Relaxed structures from a DFT study of these cases:
- the reaction HfH* + Cl* + H2(g) → HfH2* + HCl(g) at a top Hf atom (originally bonded to 4 O and 3 Cl) on chlorinated monoclinic HfO2(-111), with 9.2 Cl per nm²
- the reaction HfH2* + 2 Cl* → Hf vacancy + HfH2Cl2(g) at a top Hf atom (originally bonded to 4 O and 3 Cl) on chlorinated monoclinic HfO2(-111), with 9.2 Cl per nm²
- the reaction Hf* + 4 Cl* → Hf vacancy + HfCl4(g) at a top Hf atom (originally bonded to 4 O and 3 Cl) on chlorinated monoclinic HfO2(-111), with 9.2 Cl per nm²
- the reaction Hf* + 4 Cl* + 2 H2(g) → Hf vacancy + HfH2Cl2(g) + 2 HCl(g) at a top Hf atom (originally bonded to 4 O and 3 Cl) on chlorinated monoclinic HfO2(-111), with 9.2 Cl per nm²
- a top Hf atom (originally bonded to 4 O and 3 Cl) carrying 1 H (the surface has 1 Cl fewer) on chlorinated monoclinic HfO2(-111), with 9.2 Cl per nm²
- a top Hf atom (originally bonded to 4 O and 3 Cl) carrying 2 H (the surface has 2 Cl fewer) on chlorinated monoclinic HfO2(-111), with 9.2 Cl per nm²

They can include metastable forms and reference structures, such as a clean host or a free molecule. Learned potentials proposed many of the starting structures, and made any amorphous part.

A slab (22 Cl, 2 H, 36 Hf and 60 O atoms), relaxed in r2SCAN+rVV10 with the first 42 atoms held:
120
Lattice="11.8704 0 0 -4.9449 11.0328 0 0 0 30" pbc="T T F"
Cl 4.511 2.11 6
Cl -1.092 5.788 6.001
Cl 5.171 9.465 6
Cl -0.351 2.509 6.469
Cl 5.913 6.187 6.468
Cl 0.31 9.863 6.469
Cl 7.944 3.608 6.684
Cl 2.34 7.286 6.684
Cl -3.265 10.963 6.684
Cl 7.888 0.628 6.99
Cl 2.283 4.305 6.99
Cl -3.322 7.982 6.99
O 10.39 0.469 8.192
Hf 9.594 2.335 8.177
O 4.785 4.146 8.191
Hf 3.989 6.012 8.177
O -0.821 7.824 8.192
Hf -1.616 9.69 8.177
Hf 3.752 2.41 8.281
Hf -1.853 6.087 8.281
Hf 4.413 9.765 8.281
O 4.139 0.48 8.472
O -1.466 4.158 8.473
O 4.799 7.835 8.473
Hf 6.124 0.074 8.667
Hf 0.519 3.752 8.666
Hf 6.784 7.429 8.666
O 1.78 2.051 8.759
O 8.045 5.729 8.76
O 2.44 9.406 8.759
Hf 0.452 0.42 8.874
Hf 6.717 4.098 8.874
Hf 1.112 7.775 8.874
O 5.896 2.092 9.122
O 0.29 5.77 9.121
O 6.556 9.447 9.121
O -0.585 2.196 9.509
O 5.681 5.873 9.509
O 0.076 9.551 9.509
O 8.383 2.891 9.671
O 2.777 6.569 9.671
O -2.828 10.246 9.671
O 3.753 2.923 10.39
O -1.851 6.593 10.405
O 4.423 10.276 10.367
O 6.604 0.203 10.735
O 7.301 7.53 10.747
O 1.015 3.872 10.761
O 0.229 0.287 10.991
O 6.506 3.963 10.986
O 0.882 7.647 10.976
Hf 5.42 2.041 11.282
Hf -0.174 5.723 11.29
Hf 6.131 9.36 11.254
O 4.876 7.766 11.437
O 4.183 0.412 11.495
O -1.405 4.076 11.48
Hf -0.267 2.312 11.633
Hf 6.003 5.973 11.63
Hf 2.928 7.173 11.639
Hf 0.372 9.668 11.622
Hf 8.536 3.46 11.679
Hf -2.699 10.814 11.704
O 9.676 1.672 11.85
O 4.065 5.381 11.796
O -1.543 9.044 11.824
Hf 8.387 0.068 11.921
Hf 2.822 3.77 11.985
Hf -2.79 7.427 12.022
O 1.759 1.83 12.31
O 8.068 5.45 12.326
O 2.399 9.196 12.258
O 7.223 1.909 12.526
O 1.662 5.626 12.508
O -3.976 9.257 12.519
O 5.115 10.189 12.822
O 4.513 2.886 12.88
O -1.099 6.55 12.89
O 6.134 6.437 13.609
O -0.174 2.84 13.69
O 3.314 7.366 13.693
O 0.532 10.229 13.66
O 8.885 3.474 13.796
O -2.418 10.904 13.801
O 2.377 3.707 14.146
O 3.06 11.024 14.087
O -3.272 7.334 14.174
O 0.203 0.109 14.445
Hf 1.568 1.692 14.411
Hf 7.832 5.336 14.425
H 6.271 8.727 14.416
Hf 2.193 9.038 14.404
O 0.886 7.429 14.475
Hf 7.74 1.987 14.593
O 6.497 3.725 14.59
Hf 2.196 5.762 14.582
Hf -3.639 9.368 14.703
O 4.172 5.335 14.766
O -1.576 8.954 14.827
Hf 5.19 10.586 14.79
Hf 4.51 3.395 14.972
Hf -1.098 7.046 14.987
O 3.493 1.633 15.095
O -2.069 5.26 15.062
Hf 4.91 7.215 15.072
Hf -0.741 10.76 15.134
O 9.669 1.488 15.186
Hf -1.351 3.376 15.213
O 3.999 9.053 15.397
H 3.034 6.906 16.013
Cl 5.997 1.402 16.282
Cl 0.476 5.221 16.299
Cl 0.401 2.198 16.648
Cl 6.651 6.237 16.574
Cl 0.978 9.43 16.615
Cl 6.482 9.578 16.821
Cl 8.516 3.397 16.853
Cl -2.513 10.631 16.892
Cl 3.84 3.807 17.269
Cl -1.897 7.292 17.275

A slab (22 Cl, 2 H, 36 Hf and 60 O atoms), relaxed in r2SCAN+rVV10 with the first 42 atoms held:
120
Lattice="11.8704 0 0 -4.9449 11.0328 0 0 0 30" pbc="T T F"
Cl 4.511 2.11 6
Cl -1.092 5.788 6.001
Cl 5.171 9.465 6
Cl -0.351 2.509 6.469
Cl 5.913 6.187 6.468
Cl 0.31 9.863 6.469
Cl 7.944 3.608 6.684
Cl 2.34 7.286 6.684
Cl -3.265 10.963 6.684
Cl 7.888 0.628 6.99
Cl 2.283 4.305 6.99
Cl -3.322 7.982 6.99
O 10.39 0.469 8.192
Hf 9.594 2.335 8.177
O 4.785 4.146 8.191
Hf 3.989 6.012 8.177
O -0.821 7.824 8.192
Hf -1.616 9.69 8.177
Hf 3.752 2.41 8.281
Hf -1.853 6.087 8.281
Hf 4.413 9.765 8.281
O 4.139 0.48 8.472
O -1.466 4.158 8.473
O 4.799 7.835 8.473
Hf 6.124 0.074 8.667
Hf 0.519 3.752 8.666
Hf 6.784 7.429 8.666
O 1.78 2.051 8.759
O 8.045 5.729 8.76
O 2.44 9.406 8.759
Hf 0.452 0.42 8.874
Hf 6.717 4.098 8.874
Hf 1.112 7.775 8.874
O 5.896 2.092 9.122
O 0.29 5.77 9.121
O 6.556 9.447 9.121
O -0.585 2.196 9.509
O 5.681 5.873 9.509
O 0.076 9.551 9.509
O 8.383 2.891 9.671
O 2.777 6.569 9.671
O -2.828 10.246 9.671
O 3.744 2.928 10.393
O -1.848 6.584 10.404
O 4.42 10.269 10.351
O 6.594 0.19 10.73
O 7.3 7.53 10.739
O 1.019 3.873 10.768
O 0.233 0.292 10.989
O 6.497 3.961 10.982
O 0.896 7.645 10.981
Hf 6.135 9.355 11.237
Hf 5.409 2.04 11.281
Hf -0.165 5.728 11.291
O 4.873 7.772 11.449
O 4.183 0.406 11.498
O -1.395 4.083 11.501
Hf -0.268 2.314 11.63
Hf 6.011 5.965 11.625
Hf 0.369 9.657 11.63
Hf 8.534 3.473 11.677
Hf 2.939 7.167 11.67
Hf -2.698 10.815 11.703
O 9.67 1.678 11.824
O 4.066 5.377 11.818
O -1.548 9.046 11.818
Hf 8.374 0.083 11.884
Hf 2.822 3.761 12
Hf -2.792 7.416 12.019
O 1.746 1.828 12.339
O 8.069 5.448 12.317
O 2.409 9.185 12.282
O 7.213 1.91 12.491
O 1.669 5.623 12.546
O -3.979 9.26 12.506
O 5.135 10.259 12.777
O 4.488 2.858 12.882
O -1.071 6.596 12.873
O 6.144 6.452 13.575
O -0.195 2.769 13.71
O 0.525 10.218 13.672
O 8.882 3.434 13.776
O 3.345 7.369 13.781
O -2.45 10.899 13.806
O 8.005 0.008 14.033
O 2.383 3.711 14.185
O 8.581 7.311 14.159
H 6.221 8.776 14.278
Hf 1.558 1.664 14.449
Hf 2.216 9.051 14.428
O 6.461 3.713 14.511
Hf 7.801 5.333 14.458
O 0.925 7.424 14.519
O 0.188 0.056 14.62
Hf 7.704 1.995 14.558
Hf 2.232 5.755 14.612
Hf -3.649 9.308 14.687
Hf 5.15 10.626 14.709
O 4.204 5.353 14.844
O -1.584 8.931 14.809
O -2.034 5.25 14.93
Hf 4.505 3.399 14.992
Hf -1.075 7.026 14.972
O 3.478 1.62 15.127
Hf 5.09 7.243 15.129
Hf -0.764 10.741 15.136
Hf -1.377 3.369 15.203
O 9.595 1.495 15.281
O 4.055 9.125 15.388
H 6.602 6.092 15.87
Cl 6.028 1.37 16.259
Cl 0.422 5.15 16.251
Cl 0.899 9.437 16.627
Cl 0.36 2.182 16.682
Cl 8.38 3.648 16.746
Cl 6.652 8.693 16.741
Cl 3.112 6.907 16.833
Cl -2.626 10.574 16.861
Cl -1.956 7.193 17.235
Cl 4.018 3.676 17.335

A slab (22 Cl, 2 H, 36 Hf and 60 O atoms), relaxed in r2SCAN+rVV10 with the first 42 atoms held:
120
Lattice="11.8704 0 0 -4.9449 11.0328 0 0 0 30" pbc="T T F"
Cl 4.511 2.11 6
Cl -1.092 5.788 6.001
Cl 5.171 9.465 6
Cl -0.351 2.509 6.469
Cl 5.913 6.187 6.468
Cl 0.31 9.863 6.469
Cl 7.944 3.608 6.684
Cl 2.34 7.286 6.684
Cl -3.265 10.963 6.684
Cl 7.888 0.628 6.99
Cl 2.283 4.305 6.99
Cl -3.322 7.982 6.99
O 10.39 0.469 8.192
Hf 9.594 2.335 8.177
O 4.785 4.146 8.191
Hf 3.989 6.012 8.177
O -0.821 7.824 8.192
Hf -1.616 9.69 8.177
Hf 3.752 2.41 8.281
Hf -1.853 6.087 8.281
Hf 4.413 9.765 8.281
O 4.139 0.48 8.472
O -1.466 4.158 8.473
O 4.799 7.835 8.473
Hf 6.124 0.074 8.667
Hf 0.519 3.752 8.666
Hf 6.784 7.429 8.666
O 1.78 2.051 8.759
O 8.045 5.729 8.76
O 2.44 9.406 8.759
Hf 0.452 0.42 8.874
Hf 6.717 4.098 8.874
Hf 1.112 7.775 8.874
O 5.896 2.092 9.122
O 0.29 5.77 9.121
O 6.556 9.447 9.121
O -0.585 2.196 9.509
O 5.681 5.873 9.509
O 0.076 9.551 9.509
O 8.383 2.891 9.671
O 2.777 6.569 9.671
O -2.828 10.246 9.671
O 3.765 2.907 10.372
O -1.856 6.615 10.385
O 4.419 10.267 10.372
O 6.618 0.194 10.733
O 1.001 3.867 10.739
O 7.292 7.541 10.762
O 0.229 0.291 10.985
O 6.498 3.957 10.993
O 0.885 7.661 10.975
Hf 5.461 2.02 11.239
Hf -0.195 5.734 11.275
Hf 6.136 9.364 11.252
O 4.203 0.419 11.493
O -1.416 4.074 11.461
O 4.884 7.761 11.458
Hf -0.287 2.306 11.626
Hf 2.934 7.182 11.65
Hf 0.382 9.663 11.648
Hf 8.526 3.467 11.683
Hf 5.986 5.985 11.696
Hf -2.687 10.827 11.694
O 4.053 5.356 11.812
O -1.532 9.056 11.838
Hf 8.392 0.054 11.942
O 9.667 1.672 11.851
Hf 2.776 3.781 11.903
Hf -2.796 7.443 12.007
O 1.76 1.84 12.278
O 8.052 5.472 12.305
O 2.419 9.175 12.295
O 7.221 1.895 12.534
O 1.634 5.631 12.45
O -3.954 9.295 12.51
O 4.526 2.886 12.838
O 5.131 10.202 12.813
O -1.131 6.528 12.866
O -0.149 2.881 13.677
O 6.02 6.284 13.722
O 3.362 7.252 13.697
O 0.54 10.241 13.679
O 8.886 3.474 13.794
O -2.369 10.979 13.808
O 2.425 3.744 14.033
O -3.265 7.36 14.135
O 3.065 11.008 14.114
O 0.23 0.151 14.401
Hf 1.566 1.728 14.383
Hf 7.806 5.35 14.411
O 0.816 7.44 14.368
H 6.321 8.743 14.427
Hf 2.212 8.972 14.449
Hf 2.145 5.796 14.517
Hf 7.774 1.964 14.611
O 6.509 3.699 14.58
Hf -3.645 9.4 14.692
Hf 4.517 3.387 14.75
O -1.584 8.99 14.844
Hf 5.22 10.561 14.779
Hf -1.132 7.067 14.966
O 9.716 1.485 15.134
O -2.077 5.269 15.082
Hf -0.737 10.792 15.147
O 3.46 1.742 15.22
Hf -1.35 3.396 15.202
O 3.995 5.225 15.327
O 4.033 9.044 15.375
Hf 4.79 7.14 15.455
H 2.702 7.155 15.829
Cl 5.932 1.515 16.303
Cl 0.511 5.218 16.274
Cl 6.972 6.265 16.546
Cl 0.429 2.208 16.63
Cl 1.013 9.487 16.607
Cl 6.56 9.654 16.797
Cl 8.568 3.299 16.877
Cl -2.433 10.647 16.949
Cl -1.722 7.317 17.301
Cl 4.318 7.16 17.817

A slab (22 Cl, 2 H, 36 Hf and 60 O atoms), relaxed in r2SCAN+rVV10 with the first 42 atoms held:
120
Lattice="11.8704 0 0 -4.9449 11.0328 0 0 0 30" pbc="T T F"
Cl 4.511 2.11 6
Cl -1.092 5.788 6.001
Cl 5.171 9.465 6
Cl -0.351 2.509 6.469
Cl 5.913 6.187 6.468
Cl 0.31 9.863 6.469
Cl 7.944 3.608 6.684
Cl 2.34 7.286 6.684
Cl -3.265 10.963 6.684
Cl 7.888 0.628 6.99
Cl 2.283 4.305 6.99
Cl -3.322 7.982 6.99
O 10.39 0.469 8.192
Hf 9.594 2.335 8.177
O 4.785 4.146 8.191
Hf 3.989 6.012 8.177
O -0.821 7.824 8.192
Hf -1.616 9.69 8.177
Hf 3.752 2.41 8.281
Hf -1.853 6.087 8.281
Hf 4.413 9.765 8.281
O 4.139 0.48 8.472
O -1.466 4.158 8.473
O 4.799 7.835 8.473
Hf 6.124 0.074 8.667
Hf 0.519 3.752 8.666
Hf 6.784 7.429 8.666
O 1.78 2.051 8.759
O 8.045 5.729 8.76
O 2.44 9.406 8.759
Hf 0.452 0.42 8.874
Hf 6.717 4.098 8.874
Hf 1.112 7.775 8.874
O 5.896 2.092 9.122
O 0.29 5.77 9.121
O 6.556 9.447 9.121
O -0.585 2.196 9.509
O 5.681 5.873 9.509
O 0.076 9.551 9.509
O 8.383 2.891 9.671
O 2.777 6.569 9.671
O -2.828 10.246 9.671
O 3.762 2.938 10.395
O -1.873 6.593 10.411
O 4.441 10.295 10.371
O 6.619 0.203 10.738
O 1.01 3.849 10.747
O 7.285 7.536 10.74
O 0.254 0.303 10.999
O 6.5 3.98 10.975
O 0.88 7.638 10.997
Hf 5.436 2.023 11.277
Hf -0.186 5.708 11.304
Hf 6.124 9.369 11.252
O 4.854 7.767 11.416
O 4.196 0.398 11.458
O -1.423 4.092 11.492
Hf 5.976 5.976 11.549
Hf -0.262 2.323 11.637
Hf 0.395 9.646 11.6
Hf 8.517 3.494 11.711
Hf 2.915 7.168 11.7
Hf -2.678 10.822 11.698
O 4.069 5.365 11.828
Hf 8.406 0.096 11.933
O 9.672 1.711 11.854
O -1.549 9.043 11.85
Hf 2.835 3.756 12.004
Hf -2.78 7.417 12.03
O 2.453 9.211 12.239
O 1.785 1.846 12.353
O 7.909 5.54 12.415
O 7.245 1.959 12.493
O 1.593 5.543 12.492
O -3.988 9.264 12.534
O 5.193 10.209 12.838
O 4.481 2.787 12.878
O -1.139 6.531 12.919
O 0.505 10.092 13.594
O -0.151 2.794 13.663
O 3.037 7.259 13.718
O 8.875 3.618 13.823
O -2.339 10.922 13.793
Cl 5.687 6.649 14.002
O 8.031 0.008 14.057
O -3.212 7.38 14.216
O 2.655 3.832 14.269
Hf 1.529 1.713 14.444
Hf 2.248 9.018 14.389
Hf 7.664 2.016 14.632
O 6.451 3.829 14.579
Hf 7.803 5.354 14.569
Hf 1.864 5.776 14.59
O 0.286 0.143 14.699
O 0.801 7.586 14.725
Hf -3.521 9.38 14.664
Hf 5.167 10.715 14.792
O 5.759 1.401 15.027
Hf 4.585 3.077 15.01
O 0.057 5.128 15.03
H 6.389 8.945 14.958
O 9.714 1.587 15.094
Hf -1.128 6.992 15.135
Hf -0.575 10.842 15.069
Hf -1.332 3.563 15.173
O -1.59 9.078 15.326
O 4.023 9.079 15.444
O 3.268 1.512 15.491
O -2.329 5.337 15.511
Cl 3.234 6.362 16.585
Hf 5.433 8.284 16.637
Cl 1.202 9.948 16.617
H 5.669 10.188 16.624
Cl 0.469 2.569 16.661
Cl 6.814 6.156 16.845
Cl 8.286 3.083 16.866
Cl -3.953 9.111 17.129
Cl 4.678 3.547 17.32
Cl -0.759 7.013 17.489
Cl 4.749 8.64 18.807

A slab (22 Cl, 2 H, 36 Hf and 60 O atoms), relaxed in r2SCAN+rVV10 with the first 42 atoms held:
120
Lattice="11.8704 0 0 -4.9449 11.0328 0 0 0 30" pbc="T T F"
Cl 4.511 2.11 6
Cl -1.092 5.788 6.001
Cl 5.171 9.465 6
Cl -0.351 2.509 6.469
Cl 5.913 6.187 6.468
Cl 0.31 9.863 6.469
Cl 7.944 3.608 6.684
Cl 2.34 7.286 6.684
Cl -3.265 10.963 6.684
Cl 7.888 0.628 6.99
Cl 2.283 4.305 6.99
Cl -3.322 7.982 6.99
O 10.39 0.469 8.192
Hf 9.594 2.335 8.177
O 4.785 4.146 8.191
Hf 3.989 6.012 8.177
O -0.821 7.824 8.192
Hf -1.616 9.69 8.177
Hf 3.752 2.41 8.281
Hf -1.853 6.087 8.281
Hf 4.413 9.765 8.281
O 4.139 0.48 8.472
O -1.466 4.158 8.473
O 4.799 7.835 8.473
Hf 6.124 0.074 8.667
Hf 0.519 3.752 8.666
Hf 6.784 7.429 8.666
O 1.78 2.051 8.759
O 8.045 5.729 8.76
O 2.44 9.406 8.759
Hf 0.452 0.42 8.874
Hf 6.717 4.098 8.874
Hf 1.112 7.775 8.874
O 5.896 2.092 9.122
O 0.29 5.77 9.121
O 6.556 9.447 9.121
O -0.585 2.196 9.509
O 5.681 5.873 9.509
O 0.076 9.551 9.509
O 8.383 2.891 9.671
O 2.777 6.569 9.671
O -2.828 10.246 9.671
O 3.77 2.922 10.361
O -1.869 6.592 10.413
O 4.449 10.282 10.387
O 6.626 0.2 10.736
O 0.995 3.857 10.729
O 7.281 7.556 10.752
O 0.231 0.272 10.998
O 6.485 3.973 10.964
O 0.881 7.645 10.999
Hf 5.46 2.009 11.232
Hf -0.186 5.703 11.264
Hf 6.112 9.374 11.282
O 4.841 7.761 11.405
O 4.209 0.401 11.475
O -1.408 4.086 11.523
Hf -0.27 2.287 11.639
Hf 5.964 5.973 11.558
Hf 8.518 3.489 11.705
Hf 2.909 7.189 11.722
Hf 0.397 9.656 11.653
Hf -2.674 10.814 11.696
O -1.543 9.032 11.827
Hf 8.394 0.089 11.94
O 9.664 1.697 11.852
Hf 2.78 3.755 11.918
O 4.054 5.362 11.858
Hf -2.805 7.437 12.016
O 1.793 1.814 12.272
O 7.947 5.523 12.322
O 2.459 9.205 12.27
O 7.228 1.981 12.478
O 1.565 5.565 12.473
O -3.958 9.261 12.568
O 4.492 2.83 12.81
O -1.102 6.544 12.922
O 5.165 10.184 12.896
O 0.504 10.081 13.65
O -0.16 2.659 13.654
O 3.007 7.234 13.77
O -2.306 10.956 13.806
O 8.883 3.586 13.858
O 8.015 0.08 14.011
O 2.523 3.737 14.037
Cl 5.79 6.772 13.972
O -3.192 7.323 14.19
Hf 1.521 1.652 14.421
O 6.435 3.883 14.512
Hf 7.806 5.366 14.492
Hf 1.901 5.692 14.541
Hf 2.244 9.037 14.48
O 0.245 0.064 14.593
Hf 7.621 2.01 14.629
Hf -3.431 9.368 14.707
Hf 4.529 3.176 14.755
Hf 5.101 10.66 14.858
O 5.711 1.462 14.994
O 0.057 5.077 15.012
Hf -1.078 6.929 14.965
O 0.898 7.47 15.033
O -1.442 8.918 14.988
Hf -1.287 3.478 15.199
Hf -0.629 10.9 15.161
O 9.603 1.565 15.33
O 3.331 1.712 15.41
O 3.867 9.277 15.516
O -2.351 5.256 15.584
Cl 3.735 5.163 16.248
H 7.368 5.753 16.328
Cl 6.588 8.864 16.261
Cl 0.622 2.5 16.6
Cl 1.107 10 16.699
Cl -2.551 10.539 16.898
Cl 7.518 2.921 17.098
H 10.137 3.6 17.066
Cl -1.538 7.132 17.541
Hf 8.896 5.07 17.682
Cl 7.13 5.901 19
Cl -1.826 4.316 19.584

A molecule (2 Cl, 2 H and 1 Hf atoms), relaxed in r2SCAN+rVV10:
5
pbc="F F F"
Hf -0.001 -0.014 -0.061
H 0.094 1.174 -1.431
H -0.12 -1.685 -0.762
Cl 1.956 0.119 1.137
Cl -1.93 0.406 1.116
